Relaxed structures from a DFT study of anatase TiO2 with 1 Sc for Ti and 1 F for O in 8 formula units; lowest arrangement found, stress-free

They can include metastable forms, forms that only their symmetry keeps from distorting, and reference structures, such as a clean host or a free molecule. Many lattices were held, and may come from another functional. Learned potentials proposed many of the starting structures, and made any amorphous part.

A crystal, started in the anatase structure (ScTi7O15F), loosely relaxed in PBEsol with the lattice free:
{"group": "Cmm2", "cell": {"a": 7.58, "b": 7.665, "c": 9.594}, "sites": [["F", "2b", 0, 0.5, 0.7231], ["O", "2a", 0, 0, 0.2879], ["O", "2a", 0, 0, 0.7243], ["O", "2b", 0, 0.5, 0.2807], ["O", "4c", 0.25, 0.25, 0.2057], ["O", "4c", 0.25, 0.25, 0.7936], ["O", "4d", 0.2413, 0, 0.45], ["O", "4d", 0.2458, 0, 0.0396], ["O", "4e", 0, 0.2415, 0.5566], ["O", "4e", 0, 0.2534, 0.9611], ["Sc", "2b", 0, 0.5, 0.4949], ["Ti", "2a", 0, 0, 0.4954], ["Ti", "4c", 0.25, 0.25, 0.0037], ["Ti", "4d", 0.2496, 0.5, 0.2461], ["Ti", "4e", 0, 0.2341, 0.7555]]}

A crystal, started in the anatase structure (1 F, 15 O, 1 Sc and 7 Ti atoms), loosely relaxed in PBEsol with the lattice free:
24
Lattice="3.7933 3.801 -0.0123 3.7936 -3.8013 -0.0134 0.0321 -0.0015 -9.6617" pbc="T T T"
O 3.79 -1.867 -9.379
O 3.851 1.935 -9.331
O 7.51 -0.037 -7.766
O 3.721 0.105 -7.753
Sc 3.705 -1.866 -7.292
Ti 3.865 1.935 -7.305
F 5.696 -1.87 -6.879
O 5.595 1.936 -6.78
O 3.708 1.936 -5.271
O 3.791 -1.866 -5.182
Ti 5.6 1.935 -4.807
Ti 5.599 -1.866 -4.685
O 1.861 0.02 -4.397
O 5.654 0.05 -4.41
O 5.63 -1.866 -2.825
O 5.622 1.935 -2.822
Ti 1.865 0.003 -2.395
Ti 5.658 0.064 -2.408
O 7.54 0.028 -2.061
O 3.746 0.042 -2.048
O 5.653 0.017 -0.464
O 1.86 0.054 -0.45
Ti 3.752 -3.756 -0.037
Ti 3.752 0.038 -0.036

A crystal, started in the anatase structure (ScTi7O15F), relaxed in PBEsol with the lattice free:
{"group": "Cmm2", "cell": {"a": 7.581, "b": 7.609, "c": 9.702}, "sites": [["F", "2b", 0, 0.5, 0.7559], ["O", "2a", 0, 0, 0.2209], ["O", "2a", 0, 0, 0.7822], ["O", "2b", 0, 0.5, 0.2147], ["O", "4c", 0.25, 0.25, 0.2971], ["O", "4c", 0.25, 0.25, 0.7051], ["O", "4d", 0.2302, 0.5, 0.9402], ["O", "4d", 0.2444, 0, 0.5402], ["O", "4e", 0, 0.2549, 0.4611], ["O", "4e", 0, 0.2555, 0.055], ["Sc", "2a", 0, 0, 0.0021], ["Ti", "2b", 0, 0.5, 0.0184], ["Ti", "4c", 0.25, 0.25, 0.4992], ["Ti", "4d", 0.2382, 0, 0.7427], ["Ti", "4e", 0, 0.2455, 0.2553]]}

A crystal, started in the anatase structure (ScTi7O15F), relaxed in r2SCAN+rVV10 with the lattice free:
{"group": "Cmm2", "cell": {"a": 7.586, "b": 7.616, "c": 9.69}, "sites": [["F", "2b", 0, 0.5, 0.7553], ["O", "2a", 0, 0, 0.2217], ["O", "2a", 0, 0, 0.7817], ["O", "2b", 0, 0.5, 0.2149], ["O", "4c", 0.25, 0.25, 0.2968], ["O", "4c", 0.25, 0.25, 0.7055], ["O", "4d", 0.2301, 0.5, 0.9404], ["O", "4d", 0.2436, 0, 0.5399], ["O", "4e", 0, 0.2556, 0.0547], ["O", "4e", 0, 0.2557, 0.4614], ["Sc", "2a", 0, 0, 0.0022], ["Ti", "2b", 0, 0.5, 0.0182], ["Ti", "4c", 0.25, 0.25, 0.4992], ["Ti", "4d", 0.2382, 0, 0.7427], ["Ti", "4e", 0, 0.2455, 0.2553]]}

A crystal, started in the anatase structure (ScTi7O15F), relaxed in LDA with the lattice free:
{"group": "Cmm2", "cell": {"a": 7.529, "b": 7.55, "c": 9.592}, "sites": [["F", "2b", 0, 0.5, 0.7609], ["O", "2a", 0, 0, 0.2208], ["O", "2a", 0, 0, 0.7811], ["O", "2b", 0, 0.5, 0.2146], ["O", "4c", 0.25, 0.25, 0.2962], ["O", "4c", 0.25, 0.25, 0.7058], ["O", "4d", 0.2319, 0.5, 0.9413], ["O", "4d", 0.2467, 0, 0.5397], ["O", "4e", 0, 0.2534, 0.4614], ["O", "4e", 0, 0.2558, 0.0537], ["Sc", "2a", 0, 0, 0.002], ["Ti", "2b", 0, 0.5, 0.0167], ["Ti", "4c", 0.25, 0.25, 0.4989], ["Ti", "4d", 0.2384, 0, 0.7431], ["Ti", "4e", 0, 0.2459, 0.2548]]}
